Relaxed surfaces of NiAlV (P4mm)

Miller indices refer to the conventional cell with roughly a = 2.9 Å, c = 8.8 Å. A slab's termination, or an adsorbate's site, needn't be the most stable one. Unless it was free, the lattice is the bulk crystal's, which may come from another functional.

A (001) slab (2 Al, 2 Ni and 2 V atoms, net moment 1.1 μB), relaxed in RPBE with the first 3 atoms held:
6
Lattice="3.0197 0 0 0 3.0197 0 0 0 21.8803" pbc="T T F"
Al 1.51 1.51 6.142
V 0 0 7.649
V 1.51 1.51 9.059
Ni 0 0 10.485
Al 1.51 1.51 11.977
Ni 0 0 13.179

A (001) slab with OH added as an adsorbate (8 Al, 1 H, 8 Ni, 1 O and 8 V atoms, net moment 5.2 μB), relaxed in RPBE with the first 12 atoms held:
26
Lattice="6.0394 0 0 0 6.0394 0 0 0 21.8803" pbc="T T F"
Ni 0 0 6.169
Ni 3.02 0 6.169
Ni 0 3.02 6.169
Ni 3.02 3.02 6.169
Al 1.51 1.51 7.372
Al 4.53 1.51 7.372
Al 1.51 4.53 7.372
Al 4.53 4.53 7.372
Ni 0 0 8.836
Ni 3.02 0 8.836
Ni 0 3.02 8.836
Ni 3.02 3.02 8.836
V 1.508 1.538 10.284
V 4.532 1.519 10.252
V 1.508 4.501 10.284
V 4.532 4.52 10.252
V 3.028 0 11.619
V 6.03 0 11.627
V 3.1 3.02 11.778
V 5.945 3.02 11.802
Al 1.514 1.483 13.163
Al 1.514 4.556 13.163
Al 4.505 1.379 13.385
Al 4.505 4.66 13.385
O 4.497 0 14.824
H 5.279 0 15.404

A (001) slab with OH added as an adsorbate (8 Al, 1 H, 8 Ni, 1 O and 8 V atoms, net moment 5.3 μB), relaxed in RPBE with the first 12 atoms held:
26
Lattice="6.0394 0 0 0 6.0394 0 0 0 21.8803" pbc="T T F"
Ni 0 0 6.169
Ni 3.02 0 6.169
Ni 0 3.02 6.169
Ni 3.02 3.02 6.169
Al 1.51 1.51 7.372
Al 4.53 1.51 7.372
Al 1.51 4.53 7.372
Al 4.53 4.53 7.372
Ni 0 0 8.836
Ni 3.02 0 8.836
Ni 0 3.02 8.836
Ni 3.02 3.02 8.836
V 1.512 1.51 10.219
V 4.524 1.499 10.272
V 1.509 4.523 10.27
V 4.521 4.51 10.289
V 0.073 0.135 11.71
V 3.001 0.138 11.735
V 0.083 3.056 11.719
V 3.008 3.07 11.714
Al 4.563 1.603 13.211
Al 1.532 4.613 13.211
Al 4.568 4.614 13.162
Al 1.533 1.609 13.564
O 1.38 1.754 15.321
H 1.913 1.21 15.915
